Relaxed structures from a DFT study of interstitial C at the metastable form of the coincidence interface of Al3Sc(111) with N-terminated wurtzite AlN(000-1)

They can include metastable forms and reference structures, such as a clean host or a free molecule. Learned potentials proposed many of the starting structures, and made any amorphous part.

A periodic cell (Al81CSc27), relaxed in r2SCAN:
109
Lattice="12.2598 0 0 0 12.2598 0 0 0 12.2598" pbc="T T T"
Sc 4.078 0 0.002
Sc 8.183 0 0.002
Al 6.131 2.044 0.006
Sc 0 4.077 0.002
Sc 4.093 4.091 -0.001
Sc 8.168 4.092 0
Al 2.045 6.128 0.005
Al 6.13 6.13 0.001
Al 10.215 6.131 0.006
Sc 0.001 8.182 0.002
Sc 4.093 8.166 -0.001
Sc 8.168 8.168 -0.001
Al 6.13 10.214 0.006
C 0.001 -0.001 2.045
Al 6.13 -0.001 2.045
Al 10.23 0.001 2.045
Al 12.258 2.029 2.046
Al 4.069 2.057 2.044
Al 8.192 2.058 2.046
Al 2.059 4.067 2.044
Al 6.13 4.086 2.045
Al 10.203 4.067 2.045
Al 0.001 6.129 2.045
Al 4.088 6.128 2.045
Al 8.173 6.13 2.044
Al 2.058 8.191 2.044
Al 6.131 8.173 2.045
Al 10.202 8.192 2.045
Al 0.003 10.23 2.044
Al 4.069 10.201 2.044
Al 8.192 10.201 2.045
Al 2.03 12.258 2.045
Sc 4.078 -0.001 4.087
Sc 8.183 -0.001 4.088
Al 6.131 2.045 4.083
Al 2.065 2.063 4.122
Al 10.196 2.064 4.122
Sc 0.001 4.076 4.088
Sc 4.093 4.09 4.09
Sc 8.168 4.093 4.09
Al 2.046 6.128 4.084
Al 6.131 6.129 4.088
Al 10.216 6.13 4.084
Sc 0.001 8.182 4.087
Sc 4.093 8.166 4.089
Sc 8.168 8.167 4.09
Al 2.065 10.194 4.122
Al 6.13 10.214 4.083
Al 10.196 10.195 4.123
Sc 0.001 -0.001 4.214
Al 6.131 -0.001 6.129
Al 4.094 2.045 6.133
Al 8.167 2.046 6.134
Al 2.045 4.093 6.133
Al 6.131 4.09 6.133
Al 10.214 4.094 6.133
Al 0.001 6.129 6.129
Al 4.091 6.13 6.133
Al 8.169 6.128 6.133
Al 2.046 8.165 6.133
Al 6.13 8.168 6.133
Al 10.215 8.165 6.133
Al 4.095 10.213 6.133
Al 8.167 10.213 6.134
Al 2.071 -0.001 6.169
Al 10.19 0 6.169
Al 0 2.069 6.169
Al 0 10.189 6.169
Sc 0.001 -0.001 8.175
Sc 4.105 0 8.175
Al 2.05 2.05 8.175
Al 6.131 2.047 8.175
Al 10.21 2.049 8.175
Sc 0 4.103 8.175
Sc 4.091 4.089 8.174
Sc 8.17 4.09 8.175
Al 2.049 6.129 8.175
Al 6.13 6.129 8.175
Al 10.212 6.129 8.175
Sc 0.001 8.156 8.174
Sc 4.091 8.169 8.175
Sc 8.169 8.169 8.175
Al 2.051 10.21 8.175
Al 6.13 10.212 8.175
Al 10.211 10.209 8.175
Sc 8.156 12.259 8.174
Al 2.071 -0.001 10.18
Al 6.13 0 10.22
Al 10.19 0 10.181
Al 4.094 2.045 10.215
Al 8.166 2.046 10.216
Al 0.001 2.069 10.18
Al 2.046 4.094 10.216
Al 6.131 4.091 10.216
Al 10.214 4.094 10.216
Al 0 6.13 10.22
Al 4.092 6.13 10.216
Al 8.17 6.129 10.216
Al 2.047 8.165 10.216
Al 6.13 8.168 10.217
Al 10.216 8.166 10.216
Al 0.001 10.189 10.18
Al 4.094 10.213 10.215
Al 8.167 10.213 10.216
Sc 0 -0.001 12.136
Al 2.065 2.064 12.226
Al 10.196 2.065 12.227
Al 2.065 10.194 12.227
Al 10.196 10.195 12.227

A periodic cell (Al133CN52Sc27), relaxed in r2SCAN with the first 42 atoms held:
213
Lattice="11.5584 0 0 -5.7792 10.0099 0 0.3894 -1.8111 26.6901" pbc="T T T"
Al 9.42 2.101 21.526
N 1.853 -0.724 21.648
N 4.977 0.054 21.647
N 8.051 0.807 21.589
N -0.331 1.564 21.59
N 5.889 3.166 21.634
N -2.583 3.933 21.593
N 0.543 4.616 21.643
N 3.635 5.432 21.63
N -1.694 6.969 21.648
N 4.478 8.525 21.636
N 2.796 2.352 21.708
N 6.724 6.248 21.71
N 1.389 7.705 21.703
Al 0.049 -0.235 22.244
Al 3.196 0.533 22.243
Al 6.301 1.373 22.24
Al -1.216 5.163 22.246
Al 1.875 5.885 22.248
Al 4.902 6.737 22.244
Al -3.457 7.501 22.243
Al -0.384 8.271 22.239
Al 8.496 -0.977 22.255
Al 0.986 2.839 22.268
Al 4.128 3.683 22.251
Al 7.207 4.435 22.262
Al 2.168 -0.406 24.785
Al 5.074 -0.422 24.788
Al 5.026 4.549 24.825
Al 2.16 4.64 24.823
Al -2.169 7.077 24.792
Al 3.672 7.075 24.819
Al 8.001 -0.41 24.886
Al 10.89 -0.394 24.856
Al 6.504 2.029 24.861
Al 0.692 2.117 24.888
Sc 3.564 2.085 24.885
Al 7.94 4.536 24.891
Al -0.761 4.61 24.861
Sc 6.538 7.043 24.883
Sc 0.753 7.132 24.888
Sc 9.395 2.08 24.975
Al 3.236 2.22 0.534
Al 1.775 4.75 0.542
Al 4.673 4.713 0.521
Al 0.329 7.237 0.52
Al 6.107 7.208 0.538
Al -3.987 9.742 0.529
Al -1.113 9.732 0.532
Al 1.813 9.73 0.534
Al 4.691 9.739 0.515
Sc 6.128 2.193 0.569
Al 9.032 2.216 0.571
Sc 0.368 2.25 0.578
Al -1.109 4.749 0.577
Al 7.547 4.713 0.573
Sc -2.581 7.24 0.575
Sc 3.232 7.23 0.576
Al 6.125 0.547 2.904
Sc 9.026 0.546 2.906
Al 0.351 0.564 2.917
Sc 3.23 0.554 2.902
Al -1.096 3.066 2.94
Al 1.794 3.068 2.924
Al 4.673 3.055 2.916
Al 7.573 3.056 2.928
Al -2.552 5.564 2.94
Sc 0.346 5.573 2.921
Al 3.23 5.562 2.929
Sc 6.11 5.557 2.916
Al -3.997 8.06 2.913
Al -1.108 8.065 2.913
Al 1.793 8.062 2.919
Al 4.678 8.054 2.919
Al 4.682 1.383 5.25
Al 1.785 1.394 5.28
Al 7.579 1.379 5.252
Al 10.468 1.391 5.284
Al 0.352 3.914 5.3
Sc 3.239 3.894 5.309
Al 6.119 3.913 5.284
Sc 9.007 3.901 5.333
Al -1.098 6.396 5.305
Al 1.791 6.396 5.311
Al 4.682 6.393 5.308
Al 7.557 6.397 5.298
Al -2.555 8.883 5.271
Sc 0.345 8.887 5.261
Al 3.243 8.889 5.281
Sc 6.123 8.888 5.262
Sc 6.158 2.205 7.532
Al 4.616 -0.281 7.617
Al 7.563 -0.283 7.608
Al 1.81 -0.242 7.629
Al 10.484 -0.248 7.64
Al 3.263 2.16 7.66
Al 9.02 2.225 7.657
Sc 0.359 2.289 7.65
Al 1.816 4.746 7.707
Al 4.7 4.706 7.72
Al 7.545 4.735 7.743
Al -1.095 4.754 7.708
Sc -2.571 7.209 7.67
Al 0.322 7.247 7.68
Sc 3.241 7.247 7.689
Al 6.131 7.262 7.693
Al 5.998 0.361 9.77
Al 0.486 0.697 9.893
Sc 8.968 0.582 10.01
Al 4.81 2.742 9.969
Al 4.676 8.207 10.021
Al -3.981 8.375 10.034
Al 2.068 3.042 10.069
Al -1.125 3.094 10.053
Al 7.579 3.06 10.066
Sc 0.35 5.531 10.117
Al -2.547 5.592 10.139
Al 3.246 5.625 10.087
Al -1.256 8.12 10.066
Al 1.688 8.092 10.084
Sc 6.129 5.662 10.206
C 6.062 3.553 11.41
Sc 3.222 0.429 11.965
Sc 6.413 1.502 12.246
Sc 0.018 -0.484 12.302
Al 0.701 2.76 12.333
Sc 4.005 3.898 12.269
Al -3.663 7.227 12.347
Al 9.395 2.175 12.45
Al -1.286 4.912 12.417
Al 1.869 6.235 12.432
Al -0.066 8.425 12.387
Al 7.452 4.448 12.5
Al 4.67 6.797 12.463
Al 2.828 8.971 12.459
N 3.189 0.546 14.151
N 0.948 2.867 14.272
N -1.25 5.165 14.334
N -3.48 7.446 14.266
N -0.361 8.235 14.292
N 8.512 -0.955 14.418
N 0.075 -0.229 14.386
N 6.325 1.367 14.375
N 9.422 2.082 14.403
N 4.067 3.653 14.35
N 7.197 4.418 14.395
N 1.844 5.965 14.351
N 4.939 6.717 14.405
Al 1.885 -0.736 14.796
Al 4.966 0.058 14.773
Al 2.743 2.328 14.783
Al 0.531 4.665 14.842
Al -1.693 6.965 14.822
Al 8.079 0.83 14.92
Al -0.365 1.567 14.879
Al 5.845 3.146 14.883
Al -2.58 3.881 14.894
Al 3.612 5.442 14.9
Al 6.722 6.207 14.869
Al 1.405 7.757 14.888
Al 4.505 8.514 14.906
N 1.881 -0.737 16.718
N 4.954 0.042 16.71
N 2.744 2.332 16.707
N 0.531 4.654 16.75
N -1.703 6.975 16.735
N 8.085 0.827 16.839
N -0.363 1.588 16.805
N 5.848 3.144 16.78
N -2.583 3.89 16.817
N 3.618 5.433 16.795
N 6.744 6.222 16.767
N 1.394 7.742 16.779
N 4.514 8.511 16.801
Al 8.513 -0.998 17.308
Al 0.098 -0.234 17.268
Al 3.191 0.552 17.28
Al 6.272 1.336 17.271
Al 0.995 2.867 17.286
Al 4.062 3.628 17.288
Al 7.177 4.43 17.297
Al -1.236 5.191 17.285
Al 1.844 5.948 17.312
Al 4.964 6.715 17.312
Al -3.472 7.487 17.296
Al -0.38 8.267 17.288
Al 9.422 2.101 17.351
N 8.498 -1.015 19.205
N 0.097 -0.243 19.176
N 3.187 0.559 19.193
N 6.264 1.336 19.178
N 1.016 2.865 19.188
N 4.077 3.633 19.197
N 7.175 4.448 19.198
N -1.228 5.203 19.184
N 1.848 5.941 19.211
N 4.963 6.719 19.213
N -3.474 7.486 19.204
N -0.372 8.267 19.199
N 9.421 2.101 19.342
Al 1.866 -0.734 19.745
Al 4.956 0.048 19.745
Al 7.996 0.749 19.679
Al -0.256 1.547 19.683
Al 5.857 3.144 19.737
Al -2.608 4.005 19.686
Al 3.631 5.43 19.736
Al -1.693 6.987 19.747
Al 4.508 8.511 19.74
Al 2.781 2.353 19.776
Al 0.538 4.648 19.75
Al 6.729 6.235 19.776
Al 1.391 7.717 19.771

A periodic cell (Al133CN52Sc27), relaxed in r2SCAN with the first 42 atoms held:
213
Lattice="11.5584 0 0 -5.7792 10.0099 0 0.3894 -1.8111 26.6901" pbc="T T T"
Al 9.42 2.101 21.526
N 1.853 -0.724 21.648
N 4.977 0.054 21.647
N 8.051 0.807 21.589
N -0.331 1.564 21.59
N 5.889 3.166 21.634
N -2.583 3.933 21.593
N 0.543 4.616 21.643
N 3.635 5.432 21.63
N -1.694 6.969 21.648
N 4.478 8.525 21.636
N 2.796 2.352 21.708
N 6.724 6.248 21.71
N 1.389 7.705 21.703
Al 0.049 -0.235 22.244
Al 3.196 0.533 22.243
Al 6.301 1.373 22.24
Al -1.216 5.163 22.246
Al 1.875 5.885 22.248
Al 4.902 6.737 22.244
Al -3.457 7.501 22.243
Al -0.384 8.271 22.239
Al 8.496 -0.977 22.255
Al 0.986 2.839 22.268
Al 4.128 3.683 22.251
Al 7.207 4.435 22.262
Al 2.168 -0.406 24.785
Al 5.074 -0.422 24.788
Al 5.026 4.549 24.825
Al 2.16 4.64 24.823
Al -2.169 7.077 24.792
Al 3.672 7.075 24.819
Al 8.001 -0.41 24.886
Al 10.89 -0.394 24.856
Al 6.504 2.029 24.861
Al 0.692 2.117 24.888
Sc 3.564 2.085 24.885
Al 7.94 4.536 24.891
Al -0.761 4.61 24.861
Sc 6.538 7.043 24.883
Sc 0.753 7.132 24.888
Sc 9.395 2.08 24.975
Al 3.226 2.244 0.534
Al 4.663 4.739 0.516
Al 1.764 4.778 0.536
Al 6.097 7.233 0.533
Al 0.318 7.262 0.521
Al -3.998 9.768 0.531
Al -1.125 9.758 0.53
Al 1.801 9.755 0.535
Al 4.681 9.765 0.512
Sc 6.118 2.216 0.567
Al 9.021 2.241 0.572
Sc 0.357 2.277 0.575
Al 7.538 4.738 0.568
Al -1.118 4.777 0.573
Sc -2.591 7.267 0.576
Sc 3.221 7.258 0.577
Al 0.332 0.611 2.916
Sc 3.212 0.603 2.906
Al 6.108 0.596 2.909
Sc 9.009 0.592 2.904
Al -1.114 3.113 2.934
Al 1.775 3.117 2.913
Al 4.657 3.104 2.907
Al 7.555 3.103 2.921
Al -2.57 5.613 2.936
Sc 0.327 5.621 2.915
Al 3.211 5.614 2.923
Sc 6.093 5.61 2.903
Al -4.012 8.108 2.914
Al -1.124 8.114 2.919
Al 1.777 8.111 2.926
Al 4.66 8.107 2.917
Al 7.558 1.448 5.249
Al 10.433 1.45 5.286
Al 1.758 1.46 5.276
Al 4.649 1.456 5.256
Al 0.325 3.982 5.291
Sc 3.206 3.967 5.277
Al 6.095 3.986 5.252
Sc 8.987 3.965 5.316
Al -1.117 6.466 5.301
Al 1.763 6.471 5.311
Al 4.644 6.478 5.293
Al 7.528 6.465 5.297
Al -2.58 8.949 5.273
Sc 0.319 8.965 5.278
Al 3.21 8.96 5.3
Sc 6.099 8.964 5.263
Sc 6.145 2.338 7.525
Al 1.789 -0.162 7.636
Al 4.59 -0.187 7.622
Al 7.516 -0.177 7.634
Al 10.447 -0.181 7.646
Sc 0.316 2.349 7.634
Al 4.692 4.859 7.601
Al 3.221 2.273 7.653
Al 8.996 2.313 7.67
Al -1.12 4.828 7.69
Al 1.774 4.827 7.68
Al 7.553 4.83 7.693
Sc -2.598 7.29 7.678
Al 0.288 7.323 7.678
Sc 3.185 7.331 7.748
Al 6.098 7.361 7.683
Al 4.712 3.138 9.746
Al 5.74 0.687 9.826
Al 0.429 0.737 9.91
Sc 8.925 0.642 10.025
Al 1.909 3.149 9.95
Al 4.638 8.24 10.049
Al -4.033 8.411 10.025
Al 7.562 3.122 10.076
Al -1.128 3.173 10.059
Al -2.551 5.625 10.123
Al 3.271 5.602 10.125
Sc 0.327 5.66 10.095
Sc 6.158 5.754 10.118
Al -1.274 8.209 10.051
Al 1.547 8.286 10.146
C 4.741 1.83 11.304
Sc 3.262 0.368 11.973
Sc 3.916 3.624 12.221
Sc 0.049 -0.535 12.304
Sc 6.536 1.204 12.337
Al 0.744 2.706 12.324
Al -3.501 7.248 12.331
Al 9.405 2.224 12.427
Al 7.483 4.453 12.416
Al -1.273 4.932 12.421
Al 1.876 6.206 12.422
Al 4.72 6.693 12.424
Al -0.136 8.269 12.419
Al 2.896 8.905 12.449
N 3.204 0.499 14.204
N 0.968 2.831 14.273
N 4.079 3.602 14.337
N 7.205 4.376 14.342
N -1.226 5.132 14.349
N 1.869 5.922 14.339
N -3.465 7.412 14.269
N -0.349 8.175 14.333
N 0.091 -0.263 14.384
N 6.345 1.307 14.422
N 9.43 2.055 14.379
N 4.955 6.67 14.36
N 2.748 9.013 14.41
Al 1.9 -0.771 14.815
Al 4.971 0.004 14.804
Al 2.759 2.28 14.805
Al 0.551 4.629 14.845
Al 6.736 6.165 14.846
Al -1.685 6.919 14.848
Al 8.114 0.789 14.939
Al -0.354 1.538 14.87
Al 5.856 3.104 14.868
Al -2.572 3.854 14.874
Al 3.634 5.386 14.882
Al 1.426 7.711 14.895
Al 4.523 8.469 14.892
N 1.885 -0.767 16.733
N 4.965 0.008 16.732
N 2.755 2.306 16.721
N 6.751 6.19 16.75
N 8.107 0.797 16.847
N -0.355 1.564 16.799
N 5.861 3.119 16.77
N -2.578 3.864 16.806
N 0.546 4.628 16.753
N 3.634 5.405 16.782
N -1.698 6.945 16.753
N 1.41 7.712 16.784
N 4.527 8.477 16.788
Al 8.529 -1.029 17.312
Al 0.102 -0.26 17.267
Al 3.2 0.524 17.288
Al 6.285 1.31 17.265
Al 1.005 2.842 17.289
Al 4.077 3.604 17.287
Al 7.185 4.404 17.294
Al -1.227 5.161 17.284
Al 1.86 5.919 17.313
Al 4.975 6.685 17.309
Al -3.47 7.457 17.3
Al -0.368 8.235 17.297
Al 9.434 2.082 17.354
N 8.506 -1.031 19.207
N 0.097 -0.257 19.175
N 3.191 0.543 19.199
N 6.273 1.323 19.175
N 1.02 2.849 19.19
N 4.085 3.619 19.196
N 7.18 4.435 19.194
N -1.222 5.186 19.183
N 1.856 5.924 19.211
N 4.969 6.703 19.21
N -3.472 7.469 19.207
N -0.363 8.249 19.205
N 9.427 2.091 19.342
Al 1.869 -0.747 19.745
Al 4.963 0.034 19.744
Al 8.003 0.736 19.679
Al -0.253 1.535 19.686
Al 5.864 3.131 19.737
Al -2.604 3.994 19.687
Al 3.638 5.416 19.738
Al -1.689 6.972 19.746
Al 4.513 8.497 19.742
Al 2.787 2.34 19.776
Al 0.544 4.634 19.751
Al 6.733 6.221 19.779
Al 1.398 7.701 19.773

A periodic cell (Al133CN52Sc27), relaxed in r2SCAN with the first 42 atoms held:
213
Lattice="11.5584 0 0 -5.7792 10.0099 0 0.3894 -1.8111 26.6901" pbc="T T T"
Al 9.42 2.101 21.526
N 1.853 -0.724 21.648
N 4.977 0.054 21.647
N 8.051 0.807 21.589
N -0.331 1.564 21.59
N 5.889 3.166 21.634
N -2.583 3.933 21.593
N 0.543 4.616 21.643
N 3.635 5.432 21.63
N -1.694 6.969 21.648
N 4.478 8.525 21.636
N 2.796 2.352 21.708
N 6.724 6.248 21.71
N 1.389 7.705 21.703
Al 0.049 -0.235 22.244
Al 3.196 0.533 22.243
Al 6.301 1.373 22.24
Al -1.216 5.163 22.246
Al 1.875 5.885 22.248
Al 4.902 6.737 22.244
Al -3.457 7.501 22.243
Al -0.384 8.271 22.239
Al 8.496 -0.977 22.255
Al 0.986 2.839 22.268
Al 4.128 3.683 22.251
Al 7.207 4.435 22.262
Al 2.168 -0.406 24.785
Al 5.074 -0.422 24.788
Al 5.026 4.549 24.825
Al 2.16 4.64 24.823
Al -2.169 7.077 24.792
Al 3.672 7.075 24.819
Al 8.001 -0.41 24.886
Al 10.89 -0.394 24.856
Al 6.504 2.029 24.861
Al 0.692 2.117 24.888
Sc 3.564 2.085 24.885
Al 7.94 4.536 24.891
Al -0.761 4.61 24.861
Sc 6.538 7.043 24.883
Sc 0.753 7.132 24.888
Sc 9.395 2.08 24.975
Al 3.242 2.22 0.537
Al 4.68 4.714 0.522
Al 1.781 4.751 0.542
Al 0.335 7.239 0.521
Al 6.113 7.209 0.542
Al -3.983 9.742 0.536
Al -1.108 9.733 0.533
Al 1.817 9.729 0.54
Al 4.696 9.74 0.521
Sc 0.372 2.249 0.578
Sc 6.135 2.193 0.573
Al 9.037 2.216 0.574
Al 7.554 4.713 0.579
Al -1.104 4.75 0.578
Sc -2.575 7.241 0.581
Sc 3.24 7.231 0.578
Sc 9.034 0.548 2.917
Al 0.363 0.563 2.926
Sc 3.248 0.556 2.908
Al 6.139 0.551 2.916
Al -1.086 3.068 2.941
Al 1.806 3.069 2.916
Al 4.688 3.056 2.918
Al 7.586 3.058 2.937
Al -2.541 5.567 2.947
Sc 0.356 5.578 2.92
Al 3.242 5.566 2.929
Sc 6.124 5.559 2.925
Al -3.986 8.064 2.927
Al -1.096 8.068 2.921
Al 1.806 8.065 2.925
Al 4.692 8.059 2.928
Al 1.805 1.396 5.263
Al 4.703 1.385 5.28
Al 7.593 1.385 5.279
Al 10.471 1.385 5.297
Al 0.37 3.911 5.281
Sc 3.254 3.894 5.29
Al 6.139 3.907 5.293
Sc 9.031 3.896 5.34
Al -1.085 6.402 5.311
Al 1.802 6.399 5.313
Al 4.696 6.394 5.315
Al 7.571 6.398 5.311
Al -2.537 8.884 5.283
Sc 0.368 8.893 5.272
Al 3.256 8.894 5.299
Sc 6.134 8.899 5.295
Al 4.654 -0.281 7.642
Al 1.862 -0.224 7.63
Sc 6.189 2.234 7.592
Sc 0.394 2.276 7.596
Al 7.586 -0.268 7.656
Al 10.498 -0.242 7.696
Al 3.301 2.174 7.666
Al 9.062 2.241 7.722
Al 1.831 4.737 7.684
Al 4.71 4.713 7.687
Al 7.571 4.745 7.712
Al -1.059 4.751 7.699
Sc -2.565 7.22 7.695
Sc 3.247 7.238 7.694
Al 0.335 7.252 7.694
Al 6.132 7.258 7.708
Al 5.975 0.366 9.825
Al 0.499 0.781 9.928
Al 4.745 2.805 9.993
Al 2.041 3.009 9.964
Al 3.278 5.552 10.046
Sc 9.024 0.59 10.121
Al -1.055 3.077 10.069
Al 7.642 3.085 10.069
Al -2.543 5.54 10.077
Sc 0.383 5.507 10.121
Sc 6.141 5.609 10.14
Al -1.26 8.095 10.077
Al 1.674 8.075 10.075
Al 4.642 8.12 10.064
Al -4.051 8.369 10.073
C -0.696 1.57 11.476
Sc 3.335 0.429 11.939
Sc -0.056 -0.412 12.274
Sc 6.384 1.489 12.285
Al 0.689 2.865 12.258
Sc 3.644 3.852 12.279
Al -3.395 7.225 12.327
Al 7.47 4.474 12.433
Al -1.33 5.047 12.445
Al 1.887 6.275 12.427
Al 4.677 6.664 12.428
Al -0.092 8.431 12.409
Al 9.25 2.196 12.484
Al 2.734 8.962 12.485
N 3.18 0.54 14.142
N 0.915 2.858 14.215
N 4.037 3.646 14.329
N -3.479 7.456 14.25
N -0.366 8.237 14.318
N 8.511 -0.968 14.441
N 0.064 -0.23 14.374
N 6.303 1.371 14.38
N 9.402 2.086 14.398
N 7.183 4.412 14.353
N -1.254 5.179 14.372
N 1.831 5.963 14.354
N 4.947 6.721 14.361
Al 1.872 -0.735 14.786
Al 4.95 0.055 14.78
Al 2.715 2.31 14.775
Al 0.521 4.661 14.834
Al 6.724 6.21 14.841
Al -1.696 6.975 14.846
Al 8.067 0.825 14.913
Al -0.384 1.566 14.864
Al 5.819 3.159 14.869
Al -2.594 3.89 14.885
Al 3.607 5.447 14.881
Al 1.396 7.749 14.899
Al 4.507 8.507 14.901
N 1.874 -0.737 16.711
N 4.945 0.045 16.714
N 2.728 2.33 16.695
N 0.53 4.645 16.745
N 6.74 6.22 16.746
N 8.076 0.826 16.833
N -0.372 1.589 16.792
N 5.838 3.148 16.767
N -2.595 3.89 16.81
N 3.619 5.435 16.779
N -1.711 6.98 16.75
N 1.387 7.737 16.788
N 4.514 8.504 16.794
Al 8.509 -1.001 17.301
Al 0.092 -0.235 17.263
Al 3.182 0.551 17.279
Al 6.264 1.34 17.265
Al 9.413 2.101 17.344
Al 0.985 2.863 17.288
Al 4.052 3.629 17.279
Al 7.169 4.431 17.291
Al -1.242 5.188 17.277
Al 1.841 5.943 17.307
Al 4.964 6.712 17.309
Al -3.482 7.487 17.295
Al -0.385 8.269 17.294
N 8.497 -1.015 19.201
N 0.092 -0.242 19.171
N 3.181 0.559 19.191
N 6.261 1.339 19.174
N 1.011 2.862 19.188
N 4.071 3.632 19.189
N 7.17 4.449 19.193
N -1.23 5.201 19.18
N 1.846 5.938 19.207
N 4.961 6.716 19.209
N -3.481 7.486 19.203
N -0.374 8.268 19.203
N 9.418 2.101 19.337
Al 1.862 -0.734 19.746
Al 4.953 0.049 19.744
Al 7.993 0.749 19.678
Al -0.26 1.546 19.684
Al 5.853 3.145 19.736
Al -2.611 4.004 19.685
Al 0.535 4.647 19.75
Al 3.628 5.428 19.736
Al -1.697 6.986 19.744
Al 4.505 8.51 19.739
Al 2.777 2.352 19.776
Al 6.726 6.234 19.778
Al 1.39 7.716 19.769
